Relaxed surfaces of Ge2V2O7 (C2/c)

Miller indices refer to the conventional cell with roughly a = 7.4 Å, b = 8.4 Å, c = 10.1 Å, beta = 110.1°. A slab's termination, or an adsorbate's site, needn't be the most stable one. Unless it was free, the lattice is the bulk crystal's, which may come from another functional.

A (11-1) slab with H2O added as an adsorbate (16 Ge, 2 H, 57 O and 16 V atoms), relaxed in r2SCAN+U with the first 28 atoms held:
91
Lattice="-2.9742 9.8086 0 -10.9794 0 0 0 0 25.1145" pbc="T T F"
Ge -8.281 6.37 5.879
Ge -2.792 6.37 5.879
O -9.385 4.484 6.142
O -3.895 4.485 6.143
O -12.378 5.845 7.008
O -6.886 5.847 7.008
O -9.266 7.279 7.107
O -3.777 7.279 7.107
V -10.014 3.736 7.448
V -4.524 3.736 7.449
O -11.485 2.669 7.5
O -5.995 2.669 7.5
O -13.314 9.693 7.752
O -7.824 9.692 7.751
V -9.533 8.622 8.272
V -4.043 8.622 8.272
O -7.675 0.456 8.375
O -2.186 0.456 8.375
O -8.596 3.193 8.643
O -3.106 3.194 8.644
Ge -11.824 6.167 8.604
Ge -6.333 6.167 8.604
Ge -7.181 2.13 8.664
Ge -1.691 2.13 8.664
O -10.355 5.104 8.74
O -4.864 5.104 8.741
O -11.306 7.828 8.947
O -5.816 7.828 8.948
V -12.364 9.453 9.062
V -6.875 9.454 9.062
O -7.378 5.64 9.88
O -1.887 5.64 9.881
O -8.467 8.414 9.856
O -2.981 8.418 9.857
V -8.987 4.744 10.015
V -3.499 4.747 10.021
O -1.078 2.242 10.301
O -6.562 2.262 10.294
O -9.46 0.893 10.424
O -3.971 0.9 10.417
Ge -10.553 2.011 11.162
Ge -5.06 2.023 11.158
O -9.755 3.575 11.344
O -9.693 6.225 11.266
O -4.201 6.234 11.281
O -4.248 3.58 11.358
Ge -8.906 7.796 11.451
Ge -3.391 7.792 11.456
O -10.008 8.919 12.171
O -4.473 8.93 12.202
O -12.856 7.575 12.296
O -7.415 7.576 12.336
V -10.448 5.057 12.603
V -4.949 5.064 12.628
O -5.497 1.388 12.746
O -6.556 4.148 12.74
O -10.978 1.396 12.767
O -12.064 4.185 12.765
V -7.089 0.342 13.544
V -1.602 0.38 13.533
O -2.657 2.004 13.648
O -8.142 1.968 13.661
O -9.075 4.691 13.876
O -3.592 4.769 13.921
Ge -12.255 7.648 13.94
Ge -7.608 3.625 14.009
Ge -2.158 3.678 14.033
O -10.812 6.62 13.955
O -5.402 6.6 13.973
Ge -6.796 7.685 13.969
O -11.772 9.332 14.24
O -6.276 9.363 14.218
V -9.904 1.17 14.347
V -4.423 1.185 14.319
O -6.124 0.103 14.846
O -0.678 0.139 14.894
O -7.973 7.149 15.144
O -2.44 7.101 15.09
V -9.425 6.058 15.167
V -4.043 6.168 15.264
O -10.127 2.487 15.545
O -4.67 2.5 15.511
O -7.054 3.939 15.607
O -1.555 3.887 15.629
H -4.21 8.698 16.012
O -4.688 7.899 16.33
O -4.542 5.2 16.487
O -10.066 5.307 16.469
Ge -11.136 3.411 16.746
Ge -5.669 3.389 16.737
H -4.559 7.828 17.281

A (11-1) slab with H2O added as an adsorbate (16 Ge, 2 H, 57 O and 16 V atoms, net moment 2 μB), relaxed in r2SCAN+U with the first 28 atoms held:
91
Lattice="-2.9742 9.8086 0 -10.9794 0 0 0 0 25.1145" pbc="T T F"
Ge -8.281 6.37 5.879
Ge -2.792 6.37 5.879
O -9.385 4.484 6.142
O -3.895 4.485 6.143
O -12.378 5.845 7.008
O -6.886 5.847 7.008
O -9.266 7.279 7.107
O -3.777 7.279 7.107
V -10.014 3.736 7.448
V -4.524 3.736 7.449
O -11.485 2.669 7.5
O -5.995 2.669 7.5
O -13.314 9.693 7.752
O -7.824 9.692 7.751
V -9.533 8.622 8.272
V -4.043 8.622 8.272
O -7.675 0.456 8.375
O -2.186 0.456 8.375
O -8.596 3.193 8.643
O -3.106 3.194 8.644
Ge -11.824 6.167 8.604
Ge -6.333 6.167 8.604
Ge -7.181 2.13 8.664
Ge -1.691 2.13 8.664
O -10.355 5.104 8.74
O -4.864 5.104 8.741
O -11.306 7.828 8.947
O -5.816 7.828 8.948
V -12.364 9.452 9.061
V -6.877 9.454 9.065
O -7.379 5.642 9.878
O -1.887 5.639 9.882
O -8.468 8.413 9.852
O -2.977 8.41 9.851
V -8.987 4.749 10.015
V -3.5 4.745 10.015
O -6.561 2.23 10.3
O -1.076 2.255 10.298
O -9.46 0.897 10.419
O -3.981 0.879 10.444
Ge -10.547 2.019 11.155
Ge -5.062 2.014 11.178
O -9.75 3.584 11.347
O -4.258 3.578 11.344
O -9.707 6.243 11.254
O -4.217 6.223 11.262
Ge -8.905 7.805 11.449
Ge -3.42 7.786 11.442
O -4.529 8.918 12.147
O -9.973 8.966 12.171
O -12.911 7.583 12.324
O -7.423 7.554 12.328
O -6.621 4.165 12.649
V -10.433 5.083 12.602
V -5.002 5.065 12.596
O -10.995 1.39 12.749
O -12.048 4.172 12.742
O -5.481 1.435 12.806
V -1.631 0.333 13.508
V -7.117 0.365 13.547
O -2.711 1.949 13.582
O -8.191 1.971 13.597
Ge -7.654 3.64 13.94
Ge -2.204 3.618 13.894
O -3.658 4.639 13.868
O -9.106 4.702 13.885
O -10.874 6.641 13.939
O -5.422 6.59 13.973
Ge -12.339 7.646 13.982
Ge -6.844 7.632 13.98
O -11.799 9.334 14.226
O -6.323 9.332 14.208
V -9.929 1.136 14.313
V -4.425 1.12 14.374
O -0.686 0.122 14.829
O -6.177 0.202 14.89
V -4.064 6.049 15.241
V -9.554 6.127 15.215
O -2.476 7.096 15.159
O -8.006 7.183 15.168
O -6.949 3.825 15.489
O -10.105 2.46 15.559
O -1.715 3.685 15.576
O -4.39 2.309 15.846
H -3.544 2.759 16.021
Ge -11.122 3.561 16.426
O -10.363 5.132 16.53
O -4.687 5.072 16.601
Ge -5.769 3.63 16.918
O -11.532 2.984 18.021
H -11.363 3.664 18.681

A (11-1) slab with NH3 added as an adsorbate (16 Ge, 3 H, 1 N, 56 O and 16 V atoms), relaxed in r2SCAN+U with the first 28 atoms held:
92
Lattice="-2.9742 9.8086 0 -10.9794 0 0 0 0 25.1145" pbc="T T F"
Ge -8.281 6.37 5.879
Ge -2.792 6.37 5.879
O -9.385 4.484 6.142
O -3.895 4.485 6.143
O -12.378 5.845 7.008
O -6.886 5.847 7.008
O -9.266 7.279 7.107
O -3.777 7.279 7.107
V -10.014 3.736 7.448
V -4.524 3.736 7.449
O -11.485 2.669 7.5
O -5.995 2.669 7.5
O -13.314 9.693 7.752
O -7.824 9.692 7.751
V -9.533 8.622 8.272
V -4.043 8.622 8.272
O -7.675 0.456 8.375
O -2.186 0.456 8.375
O -8.596 3.193 8.643
O -3.106 3.194 8.644
Ge -11.824 6.167 8.604
Ge -6.333 6.167 8.604
Ge -7.181 2.13 8.664
Ge -1.691 2.13 8.664
O -10.355 5.104 8.74
O -4.864 5.104 8.741
O -11.306 7.828 8.947
O -5.816 7.828 8.948
V -12.363 9.454 9.06
V -6.878 9.451 9.064
O -2.967 8.403 9.844
O -7.376 5.635 9.878
O -1.888 5.641 9.88
O -8.473 8.409 9.856
V -8.99 4.747 10.026
V -3.497 4.743 10.013
O -6.577 2.244 10.302
O -1.068 2.262 10.294
O -9.461 0.897 10.418
O -3.983 0.888 10.435
Ge -10.543 2.025 11.159
Ge -5.073 2.015 11.162
O -4.282 3.583 11.338
O -9.677 6.221 11.303
O -4.204 6.226 11.262
O -9.738 3.583 11.368
Ge -3.407 7.792 11.439
Ge -8.886 7.794 11.46
O -4.524 8.928 12.119
O -9.951 8.934 12.21
O -12.897 7.585 12.325
O -7.361 7.557 12.288
V -4.986 5.068 12.587
O -10.984 1.4 12.749
O -12.064 4.19 12.737
O -6.623 4.216 12.745
V -10.433 5.065 12.658
O -5.507 1.447 12.78
V -1.592 0.355 13.482
V -7.096 0.374 13.569
O -2.641 1.978 13.647
O -8.175 1.99 13.688
O -3.622 4.677 13.86
Ge -6.739 7.691 13.916
Ge -2.13 3.641 13.999
Ge -7.641 3.651 14.03
O -9.117 4.692 13.991
O -10.848 6.63 13.972
O -5.318 6.637 13.95
Ge -12.263 7.673 13.954
O -6.273 9.379 14.185
V -4.418 1.185 14.334
O -11.77 9.347 14.252
V -9.935 1.162 14.355
O -0.664 0.03 14.802
O -6.141 0.168 14.883
O -2.47 7.12 15.117
O -7.889 7.205 15.111
V -3.928 6.047 15.155
V -9.406 6.196 15.227
O -10.309 2.354 15.637
O -4.521 2.434 15.645
O -6.971 3.851 15.6
O -1.602 3.973 15.599
H -1.555 0.746 16.491
O -4.557 5.298 16.467
O -9.957 5.733 16.637
H -2.767 1.853 16.758
Ge -11.393 3.211 16.848
Ge -5.607 3.401 16.765
N -1.854 1.524 17.076
H -1.933 1.209 18.036

A (11-1) slab with NH3 added as an adsorbate (16 Ge, 3 H, 1 N, 56 O and 16 V atoms, net moment 2 μB), relaxed in r2SCAN+U with the first 28 atoms held:
92
Lattice="-2.9742 9.8086 0 -10.9794 0 0 0 0 25.1145" pbc="T T F"
Ge -8.281 6.37 5.879
Ge -2.792 6.37 5.879
O -9.385 4.484 6.142
O -3.895 4.485 6.143
O -12.378 5.845 7.008
O -6.886 5.847 7.008
O -9.266 7.279 7.107
O -3.777 7.279 7.107
V -10.014 3.736 7.448
V -4.524 3.736 7.449
O -11.485 2.669 7.5
O -5.995 2.669 7.5
O -13.314 9.693 7.752
O -7.824 9.692 7.751
V -9.533 8.622 8.272
V -4.043 8.622 8.272
O -7.675 0.456 8.375
O -2.186 0.456 8.375
O -8.596 3.193 8.643
O -3.106 3.194 8.644
Ge -11.824 6.167 8.604
Ge -6.333 6.167 8.604
Ge -7.181 2.13 8.664
Ge -1.691 2.13 8.664
O -10.355 5.104 8.74
O -4.864 5.104 8.741
O -11.306 7.828 8.947
O -5.816 7.828 8.948
V -12.363 9.456 9.061
V -6.876 9.453 9.063
O -7.375 5.636 9.882
O -1.882 5.636 9.885
O -8.469 8.411 9.855
O -2.973 8.418 9.855
V -8.993 4.746 10.019
V -3.498 4.747 10.009
O -6.561 2.247 10.297
O -1.075 2.259 10.298
O -9.46 0.901 10.418
O -3.972 0.893 10.425
Ge -10.55 2.018 11.164
Ge -5.059 2.017 11.164
O -4.218 6.24 11.239
O -4.258 3.585 11.342
O -9.714 6.229 11.263
O -9.76 3.588 11.355
Ge -8.916 7.793 11.448
Ge -3.398 7.788 11.448
O -10.016 8.928 12.158
O -4.488 8.913 12.186
O -12.894 7.537 12.331
O -7.44 7.565 12.345
V -10.439 5.082 12.633
V -5.001 5.087 12.57
O -6.568 4.124 12.718
O -10.991 1.397 12.759
O -5.492 1.39 12.765
O -12.037 4.157 12.837
V -7.125 0.339 13.526
V -1.615 0.351 13.526
O -2.728 1.945 13.52
O -8.178 1.955 13.554
O -3.665 4.697 13.846
Ge -7.677 3.608 13.94
Ge -2.266 3.602 13.905
O -9.052 4.734 13.859
O -10.883 6.609 13.998
O -5.418 6.614 13.956
Ge -12.31 7.649 13.984
Ge -6.856 7.649 13.997
O -11.8 9.339 14.226
O -6.305 9.333 14.225
V -4.435 1.116 14.325
V -9.917 1.171 14.335
O -6.174 0.156 14.854
O -0.695 0.205 14.878
V -4.053 6.128 15.199
O -7.961 7.164 15.216
O -2.5 7.163 15.157
V -9.511 6.08 15.259
O -9.926 2.537 15.519
O -7.018 3.774 15.54
O -4.408 2.444 15.622
O -1.724 3.695 15.599
H -2.456 3.343 16.131
Ge -5.519 3.523 16.447
O -10.076 5.073 16.632
O -4.665 5.062 16.556
Ge -10.671 3.387 16.938
N -6.07 2.864 18.035
H -6.915 3.327 18.349
H -5.378 2.948 18.768

A (11-1) slab with NH3 added as an adsorbate (16 Ge, 3 H, 1 N, 56 O and 16 V atoms), relaxed in r2SCAN+U with the first 28 atoms held:
92
Lattice="-2.9742 9.8086 0 -10.9794 0 0 0 0 25.1145" pbc="T T F"
Ge -8.281 6.37 5.879
Ge -2.792 6.37 5.879
O -9.385 4.484 6.142
O -3.895 4.485 6.143
O -12.378 5.845 7.008
O -6.886 5.847 7.008
O -9.266 7.279 7.107
O -3.777 7.279 7.107
V -10.014 3.736 7.448
V -4.524 3.736 7.449
O -11.485 2.669 7.5
O -5.995 2.669 7.5
O -13.314 9.693 7.752
O -7.824 9.692 7.751
V -9.533 8.622 8.272
V -4.043 8.622 8.272
O -7.675 0.456 8.375
O -2.186 0.456 8.375
O -8.596 3.193 8.643
O -3.106 3.194 8.644
Ge -11.824 6.167 8.604
Ge -6.333 6.167 8.604
Ge -7.181 2.13 8.664
Ge -1.691 2.13 8.664
O -10.355 5.104 8.74
O -4.864 5.104 8.741
O -11.306 7.828 8.947
O -5.816 7.828 8.948
V -12.364 9.454 9.062
V -6.874 9.455 9.061
O -7.379 5.642 9.88
O -1.89 5.643 9.88
O -8.467 8.413 9.853
O -2.981 8.421 9.863
V -8.987 4.744 10.014
V -3.5 4.747 10.022
O -1.076 2.247 10.299
O -6.56 2.262 10.293
O -9.456 0.899 10.418
O -3.969 0.899 10.417
Ge -10.549 2.015 11.157
Ge -5.059 2.022 11.159
O -9.75 3.578 11.347
O -9.695 6.223 11.268
O -4.205 6.232 11.279
O -4.245 3.579 11.359
Ge -8.916 7.797 11.444
Ge -3.392 7.788 11.46
O -10.018 8.918 12.161
O -4.48 8.916 12.212
O -12.867 7.561 12.318
O -7.419 7.585 12.328
V -10.444 5.057 12.611
V -4.938 5.062 12.635
O -5.495 1.375 12.743
O -6.548 4.148 12.747
O -10.973 1.394 12.757
O -12.052 4.175 12.768
V -7.091 0.333 13.54
V -1.596 0.384 13.531
O -2.664 1.999 13.638
O -8.132 1.966 13.653
O -9.063 4.699 13.88
O -3.58 4.77 13.917
Ge -7.601 3.622 14.013
Ge -2.16 3.672 14.027
O -10.814 6.621 13.967
O -5.4 6.594 13.995
Ge -12.269 7.64 13.964
Ge -6.793 7.676 13.951
O -11.777 9.329 14.243
V -9.897 1.174 14.336
V -4.419 1.164 14.313
O -6.261 9.341 14.258
O -6.122 0.076 14.836
O -0.67 0.177 14.884
O -2.443 7.091 15.125
V -9.417 6.064 15.17
O -7.946 7.146 15.157
V -4.055 6.161 15.308
O -10.099 2.496 15.535
O -4.669 2.459 15.521
O -7.046 3.924 15.613
O -1.548 3.862 15.624
H -4.358 8.709 16.129
O -4.533 5.112 16.479
O -10.054 5.317 16.473
N -4.626 7.821 16.558
Ge -11.128 3.391 16.735
Ge -5.669 3.355 16.744
H -5.608 7.853 16.812
H -4.098 7.724 17.418

A (11-1) slab (16 Ge, 56 O and 16 V atoms), relaxed in r2SCAN+U with the first 28 atoms held:
88
Lattice="-2.9742 9.8086 0 -10.9794 0 0 0 0 25.1145" pbc="T T F"
Ge -8.281 6.37 5.879
Ge -2.792 6.37 5.879
O -9.385 4.484 6.142
O -3.895 4.485 6.143
O -12.378 5.845 7.008
O -6.886 5.847 7.008
O -9.266 7.279 7.107
O -3.777 7.279 7.107
V -10.014 3.736 7.448
V -4.524 3.736 7.449
O -11.485 2.669 7.5
O -5.995 2.669 7.5
O -13.314 9.693 7.752
O -7.824 9.692 7.751
V -9.533 8.622 8.272
V -4.043 8.622 8.272
O -7.675 0.456 8.375
O -2.186 0.456 8.375
O -8.596 3.193 8.643
O -3.106 3.194 8.644
Ge -11.824 6.167 8.604
Ge -6.333 6.167 8.604
Ge -7.181 2.13 8.664
Ge -1.691 2.13 8.664
O -10.355 5.104 8.74
O -4.864 5.104 8.741
O -11.306 7.828 8.947
O -5.816 7.828 8.948
V -12.364 9.454 9.062
V -6.875 9.454 9.062
O -7.376 5.639 9.88
O -1.886 5.64 9.881
O -8.469 8.417 9.857
O -2.979 8.417 9.858
V -8.988 4.745 10.016
V -3.497 4.746 10.017
O -6.568 2.249 10.298
O -1.077 2.249 10.298
O -9.46 0.898 10.42
O -3.971 0.899 10.419
Ge -10.553 2.015 11.161
Ge -5.064 2.015 11.161
O -9.757 3.583 11.347
O -4.267 3.582 11.347
O -9.694 6.231 11.269
O -4.203 6.231 11.27
Ge -8.897 7.799 11.455
Ge -3.406 7.799 11.456
O -9.99 8.917 12.195
O -4.499 8.914 12.198
O -12.882 7.566 12.319
O -7.394 7.566 12.32
V -10.463 5.069 12.6
V -4.973 5.068 12.6
O -12.075 4.176 12.735
O -6.583 4.173 12.734
O -10.981 1.397 12.759
O -5.491 1.396 12.759
V -7.086 0.359 13.554
V -1.596 0.36 13.555
O -8.144 1.986 13.667
O -2.654 1.986 13.669
O -9.095 4.711 13.875
O -3.606 4.709 13.876
Ge -7.627 3.646 14.011
Ge -2.137 3.646 14.013
O -10.855 6.62 13.973
O -5.365 6.62 13.973
Ge -12.269 7.683 13.953
Ge -6.779 7.684 13.953
O -11.775 9.357 14.241
O -6.284 9.357 14.242
V -9.916 1.192 14.344
V -4.427 1.192 14.345
O -6.136 0.122 14.865
O -0.646 0.123 14.866
O -7.964 7.145 15.117
O -2.477 7.145 15.116
V -9.435 6.079 15.168
V -3.947 6.078 15.168
O -10.179 2.535 15.508
O -4.691 2.537 15.507
O -7.071 3.97 15.606
O -1.58 3.969 15.607
O -10.063 5.329 16.474
O -4.576 5.327 16.474
Ge -11.165 3.444 16.736
Ge -5.678 3.445 16.736

A (11-1) slab with OH added as an adsorbate (8 Ge, 1 H, 29 O and 8 V atoms, net moment 1 μB), relaxed in r2SCAN+U with the first 14 atoms held:
46
Lattice="5.4897 0 0 2.5155 9.8086 0 0 0 25.1145" pbc="T T F"
Ge 2.699 6.37 5.879
O 1.589 4.484 6.141
O 4.09 5.842 7.009
O 7.204 7.279 7.106
V 0.963 3.736 7.448
O 4.982 2.669 7.498
O 3.153 9.694 7.752
V 6.934 8.622 8.271
O 3.303 0.456 8.376
O 2.382 3.192 8.642
Ge 4.645 6.166 8.604
Ge 3.797 2.13 8.662
O 6.114 5.104 8.741
O 5.161 7.827 8.944
V 4.104 9.453 9.06
O 3.598 5.644 9.88
O 2.51 8.414 9.856
V 1.99 4.747 10.019
O 4.416 2.255 10.294
O 1.52 0.892 10.423
Ge 5.921 2.02 11.153
O 6.765 6.227 11.268
O 1.242 3.573 11.352
Ge 2.071 7.787 11.447
O 6.464 8.932 12.162
O 3.563 7.572 12.336
V 6.048 5.045 12.636
O 5.476 1.391 12.744
O 4.425 4.169 12.789
V 3.866 0.386 13.494
O 2.81 2.007 13.645
O 1.904 4.808 13.921
Ge 3.307 3.696 14.031
O 5.643 6.598 13.96
Ge 4.216 7.649 13.951
O 4.692 9.335 14.213
V 1.066 1.159 14.314
O 4.81 0.103 14.827
O 3.114 6.987 15.129
V 6.924 6.389 15.362
O 0.834 2.403 15.574
O 3.943 3.827 15.63
H 6.616 8.644 15.865
O 6.295 7.789 16.225
O 6.634 5.243 16.437
Ge 5.288 3.298 16.75

A (11-1) slab (8 Ge, 28 O and 8 V atoms), relaxed in r2SCAN+U with the first 14 atoms held:
44
Lattice="5.4897 0 0 2.5155 9.8086 0 0 0 25.1145" pbc="T T F"
Ge 2.699 6.37 5.879
O 1.589 4.484 6.141
O 4.09 5.842 7.009
O 7.204 7.279 7.106
V 0.963 3.736 7.448
O 4.982 2.669 7.498
O 3.153 9.694 7.752
V 6.934 8.622 8.271
O 3.303 0.456 8.376
O 2.382 3.192 8.642
Ge 4.645 6.166 8.604
Ge 3.797 2.13 8.662
O 6.114 5.104 8.741
O 5.161 7.827 8.944
V 4.103 9.454 9.062
O 3.602 5.639 9.882
O 2.509 8.413 9.856
V 1.991 4.744 10.016
O 4.41 2.251 10.296
O 1.514 0.899 10.419
Ge 5.912 2.016 11.162
O 1.219 3.583 11.349
O 6.775 6.229 11.273
Ge 2.082 7.797 11.456
O 6.479 8.916 12.196
O 3.584 7.567 12.323
V 6 5.07 12.605
O 4.386 4.18 12.736
O 5.486 1.397 12.76
V 3.893 0.356 13.556
O 2.835 1.983 13.667
O 1.877 4.709 13.882
Ge 3.346 3.644 14.013
O 5.611 6.621 13.982
Ge 4.195 7.682 13.958
O 4.692 9.354 14.244
V 1.063 1.189 14.344
O 4.844 0.118 14.866
O 3.011 7.145 15.123
V 7.03 6.078 15.175
O 0.807 2.532 15.51
O 3.909 3.961 15.606
O 6.404 5.327 16.482
Ge 5.302 3.438 16.735

A (11-1) slab with O added as an adsorbate (8 Ge, 29 O and 8 V atoms, net moment 4 μB), relaxed in r2SCAN+U with the first 14 atoms held:
45
Lattice="5.4897 0 0 2.5155 9.8086 0 0 0 25.1145" pbc="T T F"
Ge 2.699 6.37 5.879
O 1.589 4.484 6.141
O 4.09 5.842 7.009
O 7.204 7.279 7.106
V 0.963 3.736 7.448
O 4.982 2.669 7.498
O 3.153 9.694 7.752
V 6.934 8.622 8.271
O 3.303 0.456 8.376
O 2.382 3.192 8.642
Ge 4.645 6.166 8.604
Ge 3.797 2.13 8.662
O 6.114 5.104 8.741
O 5.161 7.827 8.944
V 4.103 9.451 9.061
O 2.516 8.402 9.846
O 3.601 5.65 9.883
V 1.993 4.751 10.019
O 4.408 2.226 10.301
O 1.505 0.878 10.435
Ge 5.919 2.023 11.157
O 1.233 3.576 11.33
O 6.774 6.227 11.279
Ge 2.083 7.782 11.438
O 6.468 8.949 12.126
O 3.576 7.645 12.329
V 6.016 5.039 12.625
O 4.377 4.147 12.662
O 5.508 1.432 12.786
V 3.906 0.325 13.498
O 2.793 1.908 13.59
Ge 3.283 3.647 13.907
O 1.828 4.626 13.861
O 5.568 6.605 13.979
Ge 4.13 7.659 13.988
O 4.699 9.342 14.244
V 1.085 1.154 14.353
O 4.966 0.055 14.752
O 2.954 6.984 15.056
O 4.005 3.714 15.475
V 6.728 6.471 15.461
O 0.973 2.219 15.586
O 6.138 7.654 16.322
O 6.372 5.056 16.352
Ge 5.3 3.541 16.739

A (11-1) slab with O2H added as an adsorbate (8 Ge, 1 H, 30 O and 8 V atoms, net moment 1 μB), relaxed in r2SCAN+U with the first 14 atoms held:
47
Lattice="5.4897 0 0 2.5155 9.8086 0 0 0 25.1145" pbc="T T F"
Ge 2.699 6.37 5.879
O 1.589 4.484 6.141
O 4.09 5.842 7.009
O 7.204 7.279 7.106
V 0.963 3.736 7.448
O 4.982 2.669 7.498
O 3.153 9.694 7.752
V 6.934 8.622 8.271
O 3.303 0.456 8.376
O 2.382 3.192 8.642
Ge 4.645 6.166 8.604
Ge 3.797 2.13 8.662
O 6.114 5.104 8.741
O 5.161 7.827 8.944
V 4.102 9.45 9.062
O 2.51 8.404 9.847
O 3.601 5.645 9.882
V 1.992 4.751 10.018
O 4.411 2.234 10.299
O 1.509 0.881 10.435
Ge 5.921 2.023 11.154
O 1.234 3.577 11.338
O 6.771 6.226 11.277
Ge 2.071 7.791 11.443
O 6.449 8.966 12.107
O 3.555 7.65 12.335
V 6.001 5.049 12.616
O 4.366 4.152 12.675
O 5.489 1.436 12.779
V 3.873 0.331 13.487
O 2.757 1.924 13.557
Ge 3.272 3.638 13.912
O 1.825 4.66 13.895
O 5.567 6.598 13.93
Ge 4.14 7.647 13.992
O 4.674 9.351 14.218
V 1.062 1.148 14.339
O 4.925 0.072 14.748
O 2.974 6.986 15.07
V 6.8 6.248 15.357
O 3.957 3.671 15.491
O 0.952 2.209 15.581
O 6.005 7.645 16.202
O 6.288 4.974 16.393
Ge 5.256 3.445 16.75
O 6.646 7.815 17.479
H 6.093 7.246 18.038

A (11-1) slab with O2H added as an adsorbate (8 Ge, 1 H, 30 O and 8 V atoms, net moment 3 μB), relaxed in r2SCAN+U with the first 14 atoms held:
47
Lattice="5.4897 0 0 2.5155 9.8086 0 0 0 25.1145" pbc="T T F"
Ge 2.699 6.37 5.879
O 1.589 4.484 6.141
O 4.09 5.842 7.009
O 7.204 7.279 7.106
V 0.963 3.736 7.448
O 4.982 2.669 7.498
O 3.153 9.694 7.752
V 6.934 8.622 8.271
O 3.303 0.456 8.376
O 2.382 3.192 8.642
Ge 4.645 6.166 8.604
Ge 3.797 2.13 8.662
O 6.114 5.104 8.741
O 5.161 7.827 8.944
V 4.102 9.45 9.062
O 2.508 8.407 9.848
O 3.6 5.649 9.882
V 1.992 4.751 10.02
O 4.411 2.228 10.299
O 1.509 0.877 10.439
Ge 5.92 2.021 11.158
O 1.233 3.575 11.337
O 6.771 6.23 11.273
Ge 2.085 7.786 11.444
O 6.472 8.953 12.138
O 3.582 7.641 12.316
V 5.99 5.051 12.607
O 4.356 4.148 12.653
O 5.487 1.437 12.784
V 3.871 0.337 13.497
O 2.755 1.93 13.553
Ge 3.269 3.648 13.901
O 1.822 4.671 13.885
O 5.545 6.563 13.948
Ge 4.141 7.643 13.982
O 4.67 9.355 14.205
V 1.067 1.156 14.341
O 4.91 0.1 14.784
O 2.944 7.041 15.053
V 6.785 6.239 15.376
O 3.967 3.673 15.474
O 0.968 2.194 15.601
O 6.021 7.681 16.156
O 6.31 4.952 16.397
Ge 5.244 3.456 16.763
H 7.37 8.75 16.885
O 6.805 8.071 17.291

A (11-1) slab with O2H added as an adsorbate (8 Ge, 1 H, 30 O and 8 V atoms, net moment 3 μB), relaxed in r2SCAN+U with the first 14 atoms held:
47
Lattice="5.4897 0 0 2.5155 9.8086 0 0 0 25.1145" pbc="T T F"
Ge 2.699 6.37 5.879
O 1.589 4.484 6.141
O 4.09 5.842 7.009
O 7.204 7.279 7.106
V 0.963 3.736 7.448
O 4.982 2.669 7.498
O 3.153 9.694 7.752
V 6.934 8.622 8.271
O 3.303 0.456 8.376
O 2.382 3.192 8.642
Ge 4.645 6.166 8.604
Ge 3.797 2.13 8.662
O 6.114 5.104 8.741
O 5.161 7.827 8.944
V 4.099 9.454 9.069
O 3.6 5.65 9.883
O 2.503 8.412 9.851
V 1.993 4.751 10.017
O 4.41 2.232 10.299
O 1.506 0.881 10.445
Ge 5.917 2.025 11.162
O 1.242 3.575 11.338
O 6.769 6.232 11.273
Ge 2.08 7.789 11.447
O 6.468 8.96 12.14
O 3.574 7.648 12.322
O 4.377 4.138 12.648
V 6.005 5.048 12.609
O 5.485 1.44 12.788
V 3.869 0.34 13.502
O 2.757 1.934 13.552
Ge 3.287 3.646 13.898
O 1.846 4.678 13.883
O 5.542 6.566 13.934
Ge 4.141 7.649 13.987
O 4.667 9.361 14.204
V 1.068 1.163 14.344
O 4.903 0.118 14.796
O 2.947 7.049 15.064
V 6.787 6.239 15.356
O 3.988 3.673 15.469
O 0.984 2.2 15.604
O 6.02 7.693 16.114
O 6.324 4.964 16.394
Ge 5.259 3.464 16.766
H 7.267 8.903 16.787
O 6.788 8.178 17.221

A (11-1) slab with O2H added as an adsorbate (8 Ge, 1 H, 30 O and 8 V atoms, net moment 1 μB), relaxed in r2SCAN+U with the first 14 atoms held:
47
Lattice="5.4897 0 0 2.5155 9.8086 0 0 0 25.1145" pbc="T T F"
Ge 2.699 6.37 5.879
O 1.589 4.484 6.141
O 4.09 5.842 7.009
O 7.204 7.279 7.106
V 0.963 3.736 7.448
O 4.982 2.669 7.498
O 3.153 9.694 7.752
V 6.934 8.622 8.271
O 3.303 0.456 8.376
O 2.382 3.192 8.642
Ge 4.645 6.166 8.604
Ge 3.797 2.13 8.662
O 6.114 5.104 8.741
O 5.161 7.827 8.944
V 4.102 9.451 9.062
O 2.508 8.408 9.848
O 3.6 5.648 9.882
V 1.993 4.75 10.018
O 4.414 2.231 10.299
O 1.51 0.878 10.437
Ge 5.921 2.021 11.158
O 1.24 3.573 11.338
O 6.77 6.229 11.273
Ge 2.081 7.786 11.443
O 6.467 8.958 12.131
O 3.573 7.644 12.321
V 6.006 5.046 12.612
O 4.38 4.134 12.665
O 5.491 1.431 12.783
V 3.873 0.332 13.498
O 2.76 1.927 13.552
Ge 3.285 3.639 13.908
O 1.846 4.674 13.883
O 5.544 6.566 13.936
Ge 4.139 7.643 13.987
O 4.671 9.355 14.203
V 1.07 1.155 14.34
O 4.912 0.102 14.785
O 2.95 7.041 15.064
V 6.787 6.232 15.359
O 3.971 3.653 15.485
O 0.975 2.198 15.597
O 6.019 7.681 16.133
O 6.316 4.952 16.386
Ge 5.257 3.45 16.767
H 7.336 8.81 16.816
O 6.799 8.125 17.248

A (11-1) slab (8 Ge, 28 O and 8 V atoms), relaxed in r2SCAN+U with the first 14 atoms held:
44
Lattice="5.4897 0 0 2.5155 9.8086 0 0 0 25.1145" pbc="T T F"
Ge 2.699 6.37 5.879
O 1.589 4.484 6.141
O 4.09 5.842 7.009
O 7.204 7.279 7.106
V 0.963 3.736 7.448
O 4.982 2.669 7.498
O 3.153 9.694 7.752
V 6.934 8.622 8.271
O 3.303 0.456 8.376
O 2.382 3.192 8.642
Ge 4.645 6.166 8.604
Ge 3.797 2.13 8.662
O 6.114 5.104 8.741
O 5.161 7.827 8.944
V 4.102 9.451 9.062
O 2.513 8.4 9.845
O 3.602 5.646 9.883
V 1.992 4.748 10.016
O 4.407 2.229 10.3
O 1.504 0.881 10.436
Ge 5.914 2.019 11.162
O 1.219 3.582 11.333
O 6.762 6.23 11.269
Ge 2.065 7.794 11.44
O 6.445 8.971 12.096
O 3.539 7.634 12.348
O 4.346 4.159 12.64
V 5.975 5.061 12.595
O 5.489 1.439 12.788
V 3.881 0.32 13.491
O 2.772 1.914 13.565
Ge 3.302 3.611 13.905
O 1.82 4.617 13.857
O 5.571 6.615 13.94
Ge 4.131 7.641 14.004
O 4.702 9.335 14.25
V 1.07 1.141 14.36
O 4.925 0.052 14.754
V 6.917 6.041 15.208
O 3 7.11 15.175
O 3.955 3.76 15.48
O 0.953 2.196 15.586
O 6.232 5.049 16.531
Ge 5.234 3.567 16.826
